Relaxed point defects in CaY2Se4 (I-42d)

Each is one defect in a periodic cell, named by the atoms that it adds and removes. Nearby atoms may have rearranged, and its site needn't be the most stable one. Unless it was free, the lattice is the bulk crystal's, which may come from another functional.

One Y vacancy (Ca10Se40Y19), relaxed in r2SCAN+rVV10:
69
Lattice="-8.7181 -8.7181 0 0 8.7181 8.7304 -13.0772 -4.3591 -13.0956" pbc="T T T"
Ca -13.056 -4.321 -13.04
Y -16.34 -6.549 -12
Se -13.654 -5.903 -10.348
Se -12.522 -2.81 -10.346
Y -15.254 -3.29 -9.806
Se -18.136 -11.526 -9.188
Se -16.786 -5.913 -9.235
Ca -17.46 -8.753 -8.901
Se -20.267 -8.127 -8.288
Y -14.207 -6.547 -7.634
Y -12.02 -2.183 -7.64
Se -14.627 -3.741 -7.06
Se -11.546 -4.993 -6.97
Ca -17.397 -4.339 -6.599
Se -16.801 -7.151 -6.015
Se -9.348 -1.538 -5.997
Y -10.919 1.002 -5.634
Y -15.386 -1.168 -5.399
Y -6.557 -1.067 -5.441
Se -13.673 -7.185 -4.894
Se -12.447 -1.53 -4.867
Se -13.653 1.602 -4.896
Ca -13.079 -4.358 -4.371
Se -15.847 -3.767 -3.883
Se -7.177 -3.733 -3.867
Se -10.28 -5.01 -3.838
Se -18.966 -5.398 -3.722
Y -16.149 -6.503 -3.282
Y -9.83 -2.317 -3.323
Se -10.304 1.102 -2.799
Se -10.294 -8.135 -2.716
Se -15.788 -0.564 -2.672
Se -7.267 -0.604 -2.699
Ca -13.086 0.048 -2.182
Ca -4.385 -0.044 -2.167
Se -13.672 -5.942 -1.677
Se -12.47 -2.776 -1.68
Y -15.376 -3.171 -1.15
Y -10.907 -5.444 -1.09
Y -6.52 -3.458 -1.06
Y -10.906 3.485 -0.929
Se -8.18 -5.908 -0.557
Se -9.327 -2.745 -0.564
Se -8.075 2.827 -0.534
Ca -8.649 0.027 0.105
Se -14.654 -0.614 0.538
Se -5.885 -0.562 0.522
Se -11.469 0.602 0.484
Se -2.771 0.623 0.528
Y -12 -2.186 1.078
Y -5.438 2.227 1.082
Se -5.919 5.014 1.61
Se -11.497 -4.957 1.66
Se -5.86 -3.598 1.679
Ca -8.626 -4.397 2.119
Ca -8.704 4.383 2.154
Se -9.325 -1.587 2.714
Se -8.104 1.574 2.72
Y -6.509 -1.093 3.247
Y -10.883 1.031 3.271
Se -12.468 -1.589 3.842
Se -4.981 1.555 3.808
Ca -4.374 4.329 4.411
Se -1.594 3.723 4.946
Y -9.833 -2.207 5.464
Y -7.584 2.163 5.485
Se -7.106 -0.64 6.055
Se -5.063 2.764 7.047
Se -3.753 5.893 7.091
